Relaxed structures: P-3m1 Sc2C(0001) on I4/mmm MoSi2(110)

7 cells of Sc2C(0001) on 4 of MoSi2(110), with [1-540] along [1-11]; the film is strained by +2.9% and +2.7% in the plane and −0.3% along its normal. The learned potential PET-MAD placed the film on the substrate, for up to three pairs of terminations. DFT then relaxed up to 6 Å on each side of the interface, with the rest of the substrate held and the rest of the film rigid, and the same atoms of each slab alone.

The interface (21 C, 24 Mo, 42 Sc and 48 Si atoms), relaxed in r2SCAN+rVV10:
135
Lattice="9.0313 0 0 -4.5019 7.8293 0 0 0 40.32" pbc="T T F"
Si 3.409 0.65 6.623
Si 7.925 0.65 6.623
Si -1.139 3.279 6.626
Si 3.377 3.279 6.626
Si 1.158 4.564 6.623
Si 5.674 4.564 6.623
Si -3.39 7.193 6.626
Si 1.126 7.193 6.626
Mo 1.136 1.962 6.708
Mo 5.652 1.962 6.708
Mo -1.115 5.877 6.708
Mo 3.401 5.877 6.708
Mo 0.001 0.001 8.894
Mo 4.517 0.001 8.894
Si 2.251 1.311 8.852
Si 6.767 1.311 8.852
Si 0.016 2.605 8.852
Si 4.531 2.605 8.852
Mo -2.25 3.915 8.894
Mo 2.266 3.915 8.894
Si 0 5.226 8.852
Si 4.516 5.226 8.852
Si -2.235 6.52 8.852
Si 2.28 6.52 8.852
Si 3.398 0.646 11.118
Si 7.914 0.646 11.118
Mo 1.132 1.957 11.118
Mo 5.648 1.957 11.118
Si -1.134 3.268 11.118
Si 3.382 3.268 11.118
Si 1.147 4.561 11.118
Si 5.663 4.561 11.118
Mo -1.119 5.872 11.118
Mo 3.397 5.872 11.118
Si -3.385 7.183 11.118
Si 1.131 7.183 11.118
Mo 4.51 -0.001 13.36
Si 2.245 1.303 13.387
Si 6.767 1.306 13.392
Si 0.009 2.596 13.388
Si 4.532 2.594 13.386
Mo 2.263 3.906 13.357
Mo 6.777 3.902 13.362
Si -0.01 5.219 13.375
Si 4.519 5.218 13.368
Si -2.247 6.516 13.378
Si 2.274 6.519 13.365
Mo 4.525 7.828 13.365
Mo 1.124 1.95 15.627
Mo 5.641 1.934 15.638
Si 3.393 3.248 15.633
Si 1.134 4.549 15.601
Si 5.675 4.547 15.646
Mo -1.135 5.864 15.59
Mo 3.397 5.865 15.573
Si 1.102 7.177 15.612
Si 3.376 0.632 15.674
Si 7.902 0.642 15.686
Si -1.144 3.249 15.685
Si -3.382 7.178 15.676
Si 2.223 6.486 17.724
Mo 2.292 3.943 17.765
Mo 6.784 3.896 17.848
Si -0.007 5.166 17.777
Si 4.475 5.274 17.802
Mo -0.035 7.76 17.835
Mo 4.508 7.806 17.843
Si 2.275 1.336 17.931
Si 4.529 2.631 17.907
Si 0.084 2.587 17.955
Si -2.251 6.456 18.02
Si 6.681 1.236 18.091
Sc 5.241 4.666 20.332
Sc 2.666 6.952 20.341
Sc 1.357 0.193 20.392
Sc 4.58 1.316 20.385
Sc -1.276 2.451 20.394
Sc -0.61 5.807 20.391
Sc 1.972 3.511 20.474
C 8.428 0.568 21.701
C 2.625 1.69 21.659
C 5.858 2.803 21.69
C 0.056 3.919 21.653
C 3.283 5.036 21.655
C -2.508 6.168 21.652
C 0.706 7.274 21.667
Sc 6.498 0.936 22.806
Sc 0.67 2.039 22.82
Sc 3.937 3.192 22.803
Sc -1.893 4.303 22.801
Sc 1.366 5.429 22.791
Sc 4.572 6.529 22.775
Sc -1.22 7.648 22.805
Sc 1.244 0.192 26.063
Sc 4.472 1.31 26.063
Sc -1.332 2.429 26.063
Sc 1.895 3.547 26.063
Sc 5.123 4.665 26.063
Sc -0.681 5.784 26.063
Sc 2.546 6.902 26.063
C 8.339 0.565 27.274
C 2.536 1.684 27.274
C 5.763 2.802 27.274
C -0.041 3.921 27.274
C 3.186 5.039 27.274
C -2.617 6.158 27.274
C 0.61 7.276 27.274
Sc 6.404 0.94 28.49
Sc 0.601 2.059 28.49
Sc 3.828 3.177 28.49
Sc -1.976 4.296 28.49
Sc 1.252 5.414 28.49
Sc 4.479 6.533 28.49
Sc -1.325 7.651 28.49
Sc 1.261 0.168 31.493
Sc 4.489 1.287 31.493
Sc -1.315 2.405 31.493
Sc 1.912 3.524 31.493
Sc 5.14 4.642 31.493
Sc -0.664 5.761 31.493
Sc 2.563 6.879 31.493
C 8.354 0.542 32.749
C 2.55 1.66 32.749
C 5.778 2.779 32.749
C -0.026 3.897 32.749
C 3.201 5.016 32.749
C -2.603 6.134 32.749
C 0.625 7.253 32.749
Sc 6.421 0.915 33.868
Sc 0.617 2.034 33.868
Sc 3.845 3.152 33.868
Sc -1.959 4.271 33.868
Sc 1.268 5.389 33.868
Sc 4.496 6.508 33.868
Sc -1.308 7.626 33.868

The strained slab of P-3m1 Sc2C(0001) alone (21 C and 42 Sc atoms), relaxed in r2SCAN+rVV10:
63
Lattice="9.0313 0 0 -4.5019 7.8293 0 0 0 26.88" pbc="T T F"
Sc 1.288 0.146 6.784
Sc 4.515 1.264 6.784
Sc -1.289 2.383 6.784
Sc 1.939 3.501 6.784
Sc 5.166 4.62 6.784
Sc -0.638 5.738 6.784
Sc 2.59 6.857 6.784
C 8.389 0.516 7.812
C 2.585 1.635 7.812
C 5.812 2.753 7.812
C 0.008 3.872 7.812
C 3.236 4.99 7.812
C -2.568 6.109 7.812
C 0.659 7.227 7.812
Sc 6.45 0.887 9.142
Sc 0.647 2.006 9.142
Sc 3.874 3.124 9.142
Sc -1.93 4.243 9.142
Sc 1.298 5.361 9.142
Sc 4.525 6.48 9.142
Sc -1.279 7.598 9.142
Sc 1.265 0.16 12.236
Sc 4.493 1.278 12.236
Sc -1.311 2.397 12.236
Sc 1.916 3.515 12.236
Sc 5.144 4.634 12.236
Sc -0.66 5.752 12.236
Sc 2.567 6.871 12.236
C 8.36 0.534 13.447
C 2.557 1.652 13.447
C 5.784 2.771 13.447
C -0.02 3.889 13.447
C 3.208 5.008 13.447
C -2.596 6.126 13.447
C 0.631 7.244 13.447
Sc 6.426 0.909 14.663
Sc 0.622 2.027 14.663
Sc 3.849 3.146 14.663
Sc -1.955 4.264 14.663
Sc 1.273 5.383 14.663
Sc 4.5 6.501 14.663
Sc -1.304 7.62 14.663
Sc 1.282 0.137 17.667
Sc 4.51 1.255 17.667
Sc -1.294 2.374 17.667
Sc 1.933 3.492 17.667
Sc 5.161 4.611 17.667
Sc -0.643 5.729 17.667
Sc 2.584 6.848 17.667
C 8.375 0.51 18.923
C 2.571 1.629 18.923
C 5.799 2.747 18.923
C -0.005 3.866 18.923
C 3.222 4.984 18.923
C -2.581 6.103 18.923
C 0.646 7.221 18.923
Sc 6.442 0.884 20.042
Sc 0.638 2.002 20.042
Sc 3.866 3.121 20.042
Sc -1.938 4.239 20.042
Sc 1.29 5.358 20.042
Sc 4.517 6.476 20.042
Sc -1.287 7.595 20.042
